Relaxed crystal structures

Ni7VO8 (Fm-3m), relaxed in r2SCAN+U:
{"group": "Fm-3m", "cell": {"a": 8.412}, "sites": [["V", "4a", 0, 0, 0], ["Ni", "4b", 0.5, 0.5, 0.5], ["Ni", "24d", 0, 0.25, 0.25], ["O", "8c", 0.25, 0.25, 0.25], ["O", "24e", 0.2537, 0, 0]]}

Ni7O8 (Fm-3m), relaxed in r2SCANh:
{"group": "Fm-3m", "cell": {"a": 8.256}, "sites": [["Ni", "4a", 0, 0, 0], ["Ni", "24d", 0, 0.25, 0.25], ["O", "8c", 0.25, 0.25, 0.25], ["O", "24e", 0.2256, 0, 0]]}

Ni13VO16 (P4/mmm), relaxed in r2SCAN+U:
{"group": "P4/mmm", "cell": {"a": 5.882, "c": 8.368}, "sites": [["Ni", "1a", 0, 0, 0], ["Ni", "2e", 0, 0.5, 0.5], ["Ni", "2f", 0, 0.5, 0], ["Ni", "8r", 0.245, 0.245, 0.2462], ["V", "1d", 0.5, 0.5, 0.5], ["O", "2g", 0, 0, 0.2457], ["O", "2h", 0.5, 0.5, 0.2746], ["O", "4i", 0, 0.5, 0.2531], ["O", "4j", 0.2286, 0.2286, 0], ["O", "4k", 0.274, 0.274, 0.5]]}

Ni11V2O16 (Cm), relaxed in r2SCAN+U:
{"group": "Cm", "cell": {"a": 10.22, "b": 5.859, "c": 10.108, "beta": 110.15}, "sites": [["Ni", "2a", 0, 0, 0], ["Ni", "2a", 0.0007, 0, 0.5012], ["Ni", "2a", 0.2513, 0, 0.7507], ["Ni", "2a", 0.5003, 0, 0.9995], ["Ni", "2a", 0.7458, 0, 0.2489], ["Ni", "4b", 0.0013, 0.2586, 0.2492], ["Ni", "4b", 0.0017, 0.2554, 0.7515], ["Ni", "4b", 0.2507, 0.2501, 0.0003], ["V", "2a", 0.3098, 0, 0.4294], ["V", "2a", 0.6924, 0, 0.5726], ["O", "2a", 0.1242, 0, 0.8724], ["O", "2a", 0.1287, 0, 0.3744], ["O", "2a", 0.37, 0, 0.6107], ["O", "2a", 0.3775, 0, 0.1244], ["O", "2a", 0.6237, 0, 0.8758], ["O", "2a", 0.6279, 0, 0.3804], ["O", "2a", 0.8773, 0, 0.1317], ["O", "2a", 0.8782, 0, 0.6249], ["O", "4b", 0.1145, 0.2712, 0.1163], ["O", "4b", 0.1227, 0.244, 0.6239], ["O", "4b", 0.3734, 0.2461, 0.3759], ["O", "4b", 0.3862, 0.2282, 0.883]]}

MgNi10V2O16 (R-3m), relaxed in r2SCAN+U:
{"group": "R-3m", "cell": {"a": 5.874, "c": 28.491}, "sites": [["Mg", "3a", 0, 0, 0], ["Ni", "3b", 0, 0, 0.5], ["Ni", "9e", 0.5, 0, 0], ["Ni", "18h", 0.1627, 0.8373, 0.0816], ["V", "6c", 0, 0, 0.191], ["O", "6c", 0, 0, 0.1309], ["O", "6c", 0, 0, 0.3771], ["O", "18h", 0.1613, 0.8387, 0.9584], ["O", "18h", 0.1656, 0.8344, 0.2075]]}

NiV2O5 (Cmcm), relaxed in r2SCAN+U:
{"group": "Cmcm", "cell": {"a": 3.768, "b": 9.776, "c": 10.786}, "sites": [["Ni", "4c", 0, 0.8854, 0.25], ["V", "8f", 0, 0.1993, 0.0969], ["O", "8f", 0, 0.0368, 0.1268], ["O", "8f", 0, 0.2443, 0.58], ["O", "4c", 0, 0.309, 0.25]]}

NiV2O6 (P21/c), relaxed in r2SCANh:
{"group": "P2_1/n", "cell": {"a": 4.608, "b": 4.597, "c": 8.555, "beta": 89.42}, "sites": [["Ni", "2a", 0, 0, 0], ["V", "4e", 0.001, 0.0776, 0.3316], ["O", "4e", 0.323, 0.3027, -0.0041], ["O", "4e", 0.3015, 0.2979, 0.3241], ["O", "4e", 0.3105, 0.2889, 0.6807]]}
